Relaxed structures: P63/mmc V2AlC(0001) on Pm-3m HoMg(100)

12 cells of V2AlC(0001) on 6 of HoMg(100), with [11-20] along [012]; the film is strained by +2.8% and −4.0% in the plane and +0.5% along its normal. The learned potential PET-MAD placed the film on the substrate, for up to three pairs of terminations. DFT then relaxed up to 6 Å on each side of the interface, with the rest of the substrate held and the rest of the film rigid, and the same atoms of each slab alone.

The interface (24 Al, 24 C, 24 Ho, 24 Mg and 48 V atoms), relaxed in r2SCAN+rVV10:
144
Lattice="3.7637 7.5273 0 -7.5273 7.5273 0 0 0 40.32" pbc="T T F"
Mg -1.882 1.882 6.632
Mg -5.646 5.645 6.632
Mg -1.882 5.645 6.632
Mg 1.881 5.645 6.632
Mg -5.646 9.409 6.632
Mg -1.882 9.409 6.632
Ho -0.002 3.763 8.605
Ho -3.766 7.527 8.605
Ho -0.002 7.527 8.605
Ho 3.762 7.527 8.605
Ho -3.766 11.291 8.605
Ho -0.002 11.291 8.605
Mg -1.881 1.881 10.533
Mg -5.644 5.645 10.533
Mg -1.88 5.645 10.533
Mg 1.883 5.645 10.533
Mg -5.644 9.409 10.533
Mg -1.88 9.409 10.533
Ho 0 0 12.425
Ho -3.764 3.764 12.425
Ho 0 3.764 12.425
Ho -3.764 7.527 12.425
Ho 0 7.527 12.425
Ho -3.764 11.291 12.425
Mg -1.882 1.882 14.307
Mg -5.646 5.646 14.307
Mg -1.882 5.646 14.307
Mg 1.882 5.645 14.307
Mg -5.646 9.409 14.307
Mg -1.882 9.409 14.307
Ho 0.005 0.025 16.188
Ho -3.76 3.792 16.187
Ho -0.001 3.808 16.193
Ho -3.767 7.556 16.191
Ho 0.006 7.559 16.203
Ho -3.766 11.32 16.192
Mg -1.861 1.939 18.012
Mg -5.641 5.691 18.012
Mg -1.891 5.698 18.028
Mg -5.659 9.479 18.017
Mg -1.886 9.476 18.018
Mg 1.895 5.706 18.062
Ho 0.025 0.06 20.016
Ho -3.742 3.825 19.984
Ho 0.014 3.938 20.027
Ho -0.015 7.545 19.988
Ho -3.809 7.646 19.979
Ho -3.745 11.428 20.012
V 1.729 5.823 22.407
V -3.94 5.827 22.508
V -1.124 5.818 22.459
V -5.506 8.383 22.511
V -2.973 13.351 22.484
V -0.817 0.844 22.606
V -2.347 3.294 22.578
V 0.475 3.279 22.642
V -2.651 8.373 22.558
V 0.16 8.382 22.626
V -4.267 10.808 22.636
V -1.431 10.823 22.573
C -5.371 6.689 23.608
C -2.557 6.681 23.609
C 0.272 6.667 23.6
C 3.096 6.669 23.606
C 0.587 1.64 23.711
C -3.808 4.168 23.658
C -0.975 4.178 23.664
C 1.837 4.192 23.666
C -4.12 9.162 23.692
C -1.299 9.191 23.705
C 1.525 9.196 23.724
C -2.873 11.701 23.663
V -0.868 2.514 24.841
V -2.43 5.033 24.783
V 0.395 5.045 24.782
V -6.82 7.497 24.784
V -4.004 7.505 24.784
V -1.178 7.495 24.791
V 1.648 7.492 24.799
V -5.562 10.035 24.835
V -2.748 10.04 24.828
V 0.066 10.049 24.831
V -4.314 12.562 24.793
V -1.492 12.552 24.791
Al -0.707 0.858 26.963
Al -2.275 3.367 26.963
Al 0.547 3.367 26.963
Al -3.844 5.876 26.963
Al -1.021 5.876 26.963
Al 1.802 5.876 26.963
Al -5.412 8.385 26.963
Al -2.589 8.385 26.963
Al 0.234 8.385 26.963
Al -4.157 10.894 26.963
Al -1.335 10.894 26.963
Al -2.903 13.403 26.963
V -0.835 2.518 29.118
V -2.403 5.027 29.118
V 0.42 5.027 29.118
V -6.794 7.536 29.118
V -3.971 7.536 29.118
V -1.148 7.536 29.118
V 1.674 7.536 29.118
V -5.539 10.045 29.118
V -2.716 10.045 29.118
V 0.106 10.045 29.118
V -4.285 12.554 29.118
V -1.462 12.554 29.118
C 0.618 1.676 30.26
C -3.773 4.185 30.26
C -0.95 4.185 30.26
C 1.873 4.185 30.26
C -5.341 6.694 30.26
C -2.518 6.694 30.26
C 0.305 6.694 30.26
C 3.127 6.694 30.26
C -4.086 9.203 30.26
C -1.263 9.203 30.26
C 1.559 9.203 30.26
C -2.832 11.713 30.26
V -0.75 0.834 31.387
V -2.318 3.343 31.387
V 0.505 3.343 31.387
V -3.886 5.852 31.387
V -1.064 5.852 31.387
V 1.759 5.852 31.387
V -5.455 8.361 31.387
V -2.632 8.361 31.387
V 0.191 8.361 31.387
V -4.2 10.87 31.387
V -1.377 10.87 31.387
V -2.945 13.38 31.387
Al -0.877 2.499 33.594
Al -2.445 5.008 33.594
Al 0.378 5.008 33.594
Al -6.836 7.518 33.594
Al -4.014 7.518 33.594
Al -1.191 7.518 33.594
Al 1.632 7.518 33.594
Al -5.582 10.027 33.594
Al -2.759 10.027 33.594
Al 0.064 10.027 33.594
Al -4.327 12.536 33.594
Al -1.504 12.536 33.594

The strained slab of P63/mmc V2AlC(0001) alone (24 Al, 24 C and 48 V atoms), relaxed in r2SCAN+rVV10:
96
Lattice="3.7637 7.5273 0 -7.5273 7.5273 0 0 0 25.6" pbc="T T F"
V -0.803 0.943 7.289
V -2.372 3.452 7.289
V 0.451 3.451 7.289
V -3.939 5.961 7.289
V -1.117 5.961 7.289
V 1.706 5.961 7.289
V -5.508 8.47 7.289
V -2.686 8.47 7.289
V 0.138 8.47 7.289
V -4.253 10.979 7.29
V -1.43 10.979 7.289
V -2.999 13.488 7.289
C 0.574 1.792 8.349
C -3.817 4.302 8.35
C -0.994 4.302 8.349
C 1.829 4.301 8.349
C -5.385 6.811 8.348
C -2.562 6.811 8.349
C 0.261 6.811 8.349
C 3.083 6.811 8.349
C -4.13 9.32 8.349
C -1.308 9.32 8.348
C 1.515 9.32 8.349
C -2.876 11.829 8.349
V -0.877 2.638 9.509
V -2.445 5.147 9.509
V 0.377 5.147 9.509
V -6.836 7.656 9.509
V -4.014 7.656 9.509
V -1.191 7.656 9.509
V 1.632 7.656 9.509
V -5.582 10.165 9.509
V -2.759 10.165 9.509
V 0.064 10.165 9.509
V -4.327 12.674 9.509
V -1.504 12.674 9.509
Al -0.729 0.983 11.677
Al -2.297 3.492 11.677
Al 0.526 3.492 11.677
Al -3.865 6.001 11.677
Al -1.043 6.001 11.677
Al 1.78 6.001 11.677
Al -5.434 8.51 11.677
Al -2.611 8.51 11.677
Al 0.212 8.51 11.677
Al -4.179 11.019 11.677
Al -1.356 11.019 11.677
Al -2.925 13.528 11.677
V -0.856 2.643 13.833
V -2.425 5.152 13.833
V 0.398 5.152 13.833
V -6.816 7.662 13.833
V -3.993 7.662 13.833
V -1.17 7.662 13.833
V 1.653 7.662 13.833
V -5.561 10.171 13.833
V -2.738 10.171 13.833
V 0.085 10.171 13.833
V -4.306 12.68 13.833
V -1.484 12.68 13.833
C 0.597 1.802 14.974
C -3.794 4.311 14.974
C -0.972 4.311 14.974
C 1.851 4.311 14.974
C -5.362 6.82 14.974
C -2.54 6.82 14.974
C 0.283 6.82 14.974
C 3.106 6.82 14.974
C -4.108 9.329 14.974
C -1.285 9.329 14.974
C 1.538 9.329 14.974
C -2.853 11.838 14.974
V -0.772 0.96 16.102
V -2.34 3.469 16.102
V 0.483 3.469 16.102
V -3.908 5.978 16.102
V -1.085 5.978 16.102
V 1.737 5.978 16.102
V -5.476 8.487 16.102
V -2.654 8.487 16.102
V 0.169 8.487 16.102
V -4.222 10.996 16.102
V -1.399 10.996 16.102
V -2.967 13.505 16.102
Al -0.899 2.625 18.308
Al -2.467 5.134 18.308
Al 0.356 5.134 18.308
Al -6.858 7.643 18.308
Al -4.035 7.643 18.308
Al -1.212 7.643 18.308
Al 1.61 7.643 18.308
Al -5.603 10.152 18.308
Al -2.781 10.152 18.308
Al 0.042 10.152 18.308
Al -4.349 12.661 18.308
Al -1.526 12.661 18.308

The interface (24 Al, 24 C, 24 Ho, 24 Mg and 48 V atoms), relaxed in r2SCAN+rVV10:
144
Lattice="3.7637 7.5273 0 -7.5273 7.5273 0 0 0 40.32" pbc="T T F"
Ho -0.003 0.002 7.048
Ho -3.767 3.766 7.048
Ho -0.003 3.766 7.048
Ho -3.767 7.53 7.048
Ho -0.003 7.53 7.048
Ho -3.767 11.293 7.048
Mg -1.883 1.885 8.904
Mg -5.646 5.649 8.904
Mg -1.883 5.649 8.904
Mg 1.881 5.649 8.904
Mg -5.646 9.412 8.904
Mg -1.883 9.412 8.904
Ho -0.005 3.766 10.82
Ho -3.769 7.529 10.82
Ho -0.005 7.529 10.82
Ho 3.758 7.529 10.82
Ho -3.769 11.293 10.82
Ho -0.005 11.293 10.82
Mg -1.882 1.882 12.739
Mg -5.646 5.646 12.739
Mg -1.882 5.646 12.739
Mg 1.882 5.645 12.739
Mg -5.646 9.409 12.739
Mg -1.882 9.409 12.739
Ho 0 0 14.621
Ho -3.764 3.764 14.621
Ho 0 3.764 14.621
Ho -3.764 7.527 14.621
Ho 0 7.527 14.621
Ho -3.764 11.291 14.621
Mg -1.893 5.94 16.642
Mg 1.863 5.927 16.634
Mg 1.939 9.093 16.625
Mg -1.925 9.273 16.605
Mg -5.593 5.828 16.658
Mg -5.632 9.155 16.653
Ho -0.017 3.771 17.901
Ho -3.627 3.671 18.058
Ho -3.854 11.404 18.205
Ho -3.698 7.641 18.89
Ho -0.046 7.721 18.985
Ho -3.722 14.836 19.067
Mg -1.55 2.258 20.005
Mg -5.246 5.26 20.003
Mg -1.815 5.297 19.971
Mg 1.451 5.282 20.021
Mg -5.805 9.769 19.981
Mg -1.967 9.957 20.019
V -3.393 11.282 22.123
V 0.058 1.248 22.234
V -3.09 6.247 22.192
V -0.237 6.237 22.206
V 2.611 6.295 22.234
V -4.614 8.733 22.199
V -1.794 8.654 22.24
V 1.002 8.725 22.226
V -0.519 11.252 22.159
V -1.478 3.741 22.285
V 1.301 3.732 22.266
V -5.942 6.319 22.269
C -1.997 12.113 23.25
C -2.945 4.58 23.316
C -4.514 7.098 23.325
C -1.69 7.054 23.337
C 1.14 7.085 23.328
C -6.066 9.6 23.332
C -3.24 9.61 23.262
C -0.439 9.597 23.287
C -4.816 12.123 23.283
C -1.386 2.072 23.351
C -0.115 4.591 23.358
C -3.58 14.652 23.379
V -4.4 5.42 24.45
V -4.676 10.457 24.444
V -1.883 10.459 24.425
V -2.845 2.912 24.472
V 0 2.915 24.495
V -1.581 5.43 24.474
V 1.271 5.433 24.469
V -3.137 7.947 24.463
V -0.309 7.938 24.468
V 2.5 7.944 24.49
V -5.95 7.954 24.483
V -3.44 12.937 24.465
Al 0.157 1.272 26.627
Al -1.411 3.781 26.627
Al 1.412 3.781 26.627
Al -5.802 6.29 26.627
Al -2.979 6.29 26.627
Al -0.157 6.29 26.627
Al 2.666 6.29 26.627
Al -4.548 8.799 26.627
Al -1.725 8.799 26.627
Al 1.098 8.799 26.627
Al -3.293 11.308 26.627
Al -0.47 11.308 26.627
V -2.793 2.932 28.783
V 0.03 2.932 28.783
V -4.361 5.441 28.783
V -1.538 5.441 28.783
V 1.284 5.441 28.783
V -5.929 7.95 28.783
V -3.107 7.95 28.783
V -0.284 7.95 28.783
V 2.539 7.95 28.783
V -4.675 10.46 28.783
V -1.852 10.46 28.783
V -3.42 12.969 28.783
C -1.34 2.091 29.924
C -2.908 4.6 29.924
C -0.085 4.6 29.924
C -4.476 7.109 29.924
C -1.654 7.109 29.924
C 1.169 7.109 29.924
C -6.045 9.618 29.924
C -3.222 9.618 29.924
C -0.399 9.618 29.924
C -4.79 12.127 29.924
C -1.967 12.127 29.924
C -3.535 14.636 29.924
V 0.114 1.248 31.052
V -1.454 3.758 31.052
V 1.369 3.758 31.052
V -5.845 6.267 31.052
V -3.022 6.267 31.052
V -0.199 6.267 31.052
V 2.623 6.267 31.052
V -4.59 8.776 31.052
V -1.768 8.776 31.052
V 1.055 8.776 31.052
V -3.336 11.285 31.052
V -0.513 11.285 31.052
Al -2.835 2.914 33.259
Al -0.013 2.914 33.259
Al -4.404 5.423 33.259
Al -1.581 5.423 33.259
Al 1.242 5.423 33.259
Al -5.972 7.932 33.259
Al -3.149 7.932 33.259
Al -0.326 7.932 33.259
Al 2.496 7.932 33.259
Al -4.717 10.441 33.259
Al -1.894 10.441 33.259
Al -3.463 12.95 33.259

The interface (24 Al, 24 C, 24 Ho, 24 Mg and 48 V atoms), relaxed in r2SCAN+rVV10:
144
Lattice="3.7637 7.5273 0 -7.5273 7.5273 0 0 0 40.32" pbc="T T F"
Mg -1.882 1.882 6.627
Mg -5.646 5.645 6.627
Mg -1.882 5.645 6.627
Mg 1.881 5.645 6.627
Mg -5.646 9.409 6.627
Mg -1.882 9.409 6.627
Ho -0.002 3.763 8.601
Ho -3.766 7.527 8.601
Ho -0.002 7.527 8.601
Ho 3.762 7.527 8.601
Ho -3.766 11.291 8.601
Ho -0.002 11.291 8.601
Mg -1.881 1.881 10.528
Mg -5.644 5.645 10.528
Mg -1.88 5.645 10.528
Mg 1.883 5.645 10.528
Mg -5.644 9.409 10.528
Mg -1.88 9.409 10.528
Ho 0 0 12.421
Ho -3.764 3.764 12.421
Ho 0 3.764 12.421
Ho -3.764 7.527 12.421
Ho 0 7.527 12.421
Ho -3.764 11.291 12.421
Mg -1.882 1.882 14.302
Mg -5.646 5.646 14.302
Mg -1.882 5.646 14.302
Mg 1.882 5.645 14.302
Mg -5.646 9.409 14.302
Mg -1.882 9.409 14.302
Ho -3.74 3.777 16.211
Ho 0.002 3.781 16.21
Ho -3.752 7.523 16.201
Ho 0.007 7.527 16.181
Ho 3.745 7.516 16.183
Ho -3.783 11.309 16.217
Mg -5.686 9.361 18.013
Mg -1.857 9.448 17.996
Mg -1.864 1.878 18.059
Mg -5.651 5.669 18.06
Mg -1.855 5.667 18.079
Mg 1.865 5.684 18.088
Ho -3.771 3.796 19.946
Ho -3.807 11.184 19.941
Ho 0.051 3.731 19.969
Ho -3.679 7.688 20.059
Ho -0.082 7.679 20.067
Ho -3.752 15.017 20.066
Al -1.788 2.171 22.381
Al 2.258 4.72 22.493
Al -6.424 9.634 22.489
Al -0.852 9.73 22.533
Al -2.423 12.254 22.526
Al -3.643 9.651 22.634
Al -3.351 4.77 22.71
Al -0.56 4.775 22.678
Al -4.979 7.214 22.715
Al -2.03 7.259 22.654
Al 0.854 7.165 22.774
Al -3.951 14.647 22.868
V -0.376 1.333 24.826
V -1.94 3.824 24.813
V 0.886 3.825 24.806
V -0.685 6.342 24.846
V -3.496 6.355 24.844
V -5.088 8.861 24.829
V -2.235 8.866 24.824
V 0.586 8.864 24.815
V -3.822 11.364 24.81
V -1.004 11.364 24.816
V -6.301 6.312 24.865
V 2.143 6.303 24.867
C -0.49 2.989 25.943
C -3.623 8.018 25.949
C -0.792 8.01 25.948
C -5.194 10.516 25.941
C -2.374 10.52 25.945
C 0.448 10.519 25.944
C -4.862 5.489 25.969
C -2.054 5.488 25.954
C 0.759 5.48 25.965
C -6.45 8.001 25.954
C 2.025 7.996 25.95
C -3.932 13.01 25.974
V -1.862 2.138 27.083
V 0.96 2.141 27.082
V -3.422 4.647 27.087
V -0.61 4.642 27.085
V 2.214 4.637 27.092
V -4.99 7.162 27.097
V -2.17 7.163 27.09
V 0.652 7.16 27.092
V 3.476 7.158 27.095
V -3.742 9.67 27.08
V -0.918 9.668 27.082
V -2.482 12.169 27.094
Al -0.448 1.276 29.246
Al -2.016 3.785 29.246
Al 0.807 3.785 29.246
Al -3.584 6.294 29.246
Al -0.761 6.294 29.246
Al 2.062 6.294 29.246
Al -5.152 8.803 29.246
Al -2.329 8.803 29.246
Al 0.493 8.803 29.246
Al -3.898 11.312 29.246
Al -1.075 11.312 29.246
Al -2.643 13.821 29.246
V -1.881 2.129 31.41
V 0.942 2.129 31.41
V -3.449 4.638 31.41
V -0.626 4.638 31.41
V 2.196 4.638 31.41
V -5.017 7.147 31.41
V -2.195 7.147 31.41
V 0.628 7.147 31.41
V 3.451 7.147 31.41
V -3.763 9.656 31.41
V -0.94 9.656 31.41
V -2.508 12.165 31.41
C -0.515 2.969 32.554
C -4.906 5.478 32.554
C -2.083 5.478 32.554
C 0.74 5.478 32.554
C -6.474 7.987 32.554
C -3.651 7.987 32.554
C -0.828 7.987 32.554
C 1.994 7.988 32.554
C -5.219 10.497 32.554
C -2.397 10.497 32.554
C 0.426 10.497 32.554
C -3.965 13.006 32.554
V -0.402 1.3 33.634
V -1.97 3.809 33.634
V 0.853 3.809 33.634
V -3.538 6.318 33.634
V -0.716 6.318 33.634
V 2.107 6.318 33.634
V -5.106 8.827 33.634
V -2.284 8.827 33.634
V 0.539 8.827 33.634
V -3.852 11.336 33.634
V -1.029 11.336 33.634
V -2.597 13.845 33.634

The strained slab of P63/mmc V2AlC(0001) alone (24 Al, 24 C and 48 V atoms), relaxed in r2SCAN+rVV10:
96
Lattice="3.7637 7.5273 0 -7.5273 7.5273 0 0 0 25.6" pbc="T T F"
Al -1.76 2.2 7.345
Al 1.063 2.2 7.345
Al -3.328 4.709 7.345
Al -0.505 4.709 7.345
Al 2.317 4.709 7.345
Al -4.896 7.218 7.345
Al -2.074 7.218 7.345
Al 0.749 7.218 7.345
Al 3.572 7.218 7.345
Al -3.642 9.727 7.344
Al -0.819 9.727 7.345
Al -2.387 12.236 7.345
V -0.329 1.348 9.504
V -1.897 3.858 9.504
V 0.925 3.857 9.504
V -6.288 6.367 9.504
V -3.465 6.367 9.504
V -0.643 6.367 9.504
V 2.18 6.367 9.504
V -5.034 8.876 9.504
V -2.211 8.876 9.504
V 0.612 8.876 9.504
V -3.779 11.385 9.504
V -0.956 11.385 9.504
C -0.451 3.01 10.636
C -4.842 5.519 10.636
C -2.019 5.519 10.636
C 0.803 5.519 10.636
C -6.41 8.028 10.636
C -3.588 8.028 10.636
C -0.765 8.028 10.636
C 2.058 8.028 10.636
C -5.156 10.537 10.636
C -2.333 10.537 10.636
C 0.49 10.537 10.636
C -3.901 13.046 10.636
V -1.826 2.163 11.767
V 0.997 2.163 11.767
V -3.394 4.672 11.767
V -0.571 4.672 11.767
V 2.252 4.672 11.767
V -4.962 7.181 11.767
V -2.139 7.181 11.767
V 0.683 7.181 11.767
V 3.506 7.181 11.767
V -3.708 9.69 11.767
V -0.885 9.69 11.767
V -2.453 12.199 11.767
Al -0.411 1.302 13.922
Al -1.979 3.811 13.922
Al 0.844 3.811 13.922
Al -3.547 6.32 13.922
Al -0.724 6.32 13.922
Al 2.098 6.32 13.922
Al -5.115 8.829 13.922
Al -2.293 8.829 13.922
Al 0.53 8.829 13.922
Al -3.861 11.338 13.922
Al -1.038 11.338 13.922
Al -2.606 13.847 13.922
V -1.844 2.155 16.086
V 0.979 2.155 16.086
V -3.412 4.664 16.086
V -0.59 4.664 16.086
V 2.233 4.664 16.086
V -4.981 7.173 16.086
V -2.158 7.173 16.086
V 0.665 7.173 16.086
V 3.488 7.173 16.086
V -3.726 9.682 16.086
V -0.903 9.682 16.086
V -2.471 12.191 16.086
C -0.478 2.995 17.23
C -4.869 5.504 17.23
C -2.046 5.504 17.23
C 0.777 5.504 17.23
C -6.437 8.013 17.23
C -3.614 8.013 17.23
C -0.792 8.013 17.23
C 2.031 8.013 17.23
C -5.183 10.523 17.23
C -2.36 10.523 17.23
C 0.463 10.523 17.23
C -3.928 13.032 17.23
V -0.365 1.325 18.31
V -1.933 3.835 18.31
V 0.89 3.835 18.31
V -6.324 6.344 18.31
V -3.501 6.344 18.31
V -0.679 6.344 18.31
V 2.144 6.344 18.31
V -5.07 8.853 18.31
V -2.247 8.853 18.31
V 0.576 8.853 18.31
V -3.815 11.362 18.31
V -0.992 11.362 18.31
